Relaxed structures: Fm-3m SrTe(100) on Fm-3m NaI(100)

1 cell of SrTe(100) on 1 of NaI(100), with [01-1] along [011]; the film is strained by −4.5% and −4.5% in the plane and +1.1% along its normal. The learned potential PET-MAD placed the film on the substrate, for up to three pairs of terminations. DFT then relaxed up to 6 Å on each side of the interface, with the rest of the substrate held and the rest of the film rigid, and the same atoms of each slab alone.

The interface (6 I, 6 Na, 6 Sr and 6 Te atoms), relaxed in r2SCAN+rVV10:
24
Lattice="4.512 0 0 0 4.512 0 0 0 50.4" pbc="T T F"
I 0.006 4.511 7.141
Na 2.263 2.256 7.314
Na 0.012 0.005 10.351
I 2.259 2.257 10.417
I 0 0 13.574
Na 2.256 2.256 13.574
Na 0 0 16.764
I 2.256 2.256 16.764
Na 2.247 2.255 19.915
I 4.503 4.511 19.967
I 2.242 2.251 23.088
Na 4.497 4.507 23.208
Te 4.493 4.503 26.397
Sr 2.236 2.247 26.457
Te 2.231 2.245 29.799
Sr 4.487 4.501 29.772
Sr 2.227 2.245 33.155
Te 4.483 4.501 33.155
Te 2.227 2.245 36.532
Sr 4.483 4.501 36.532
Sr 2.23 2.248 39.918
Te 4.486 4.505 39.869
Sr 4.488 4.505 43.156
Te 2.232 2.25 43.309

The strained slab of Fm-3m SrTe(100) alone (6 Sr and 6 Te atoms), relaxed in r2SCAN+rVV10:
12
Lattice="4.512 0 0 0 4.512 0 0 0 30.24" pbc="T T F"
Te 4.476 4.502 6.654
Sr 2.22 2.245 6.807
Sr 4.473 4.5 10.04
Te 2.216 2.245 10.094
Sr 2.217 2.238 13.432
Te 4.473 4.494 13.432
Te 2.217 2.238 16.808
Sr 4.473 4.494 16.808
Te 4.476 4.498 20.145
Sr 2.22 2.241 20.195
Sr 4.479 4.499 23.433
Te 2.222 2.244 23.586
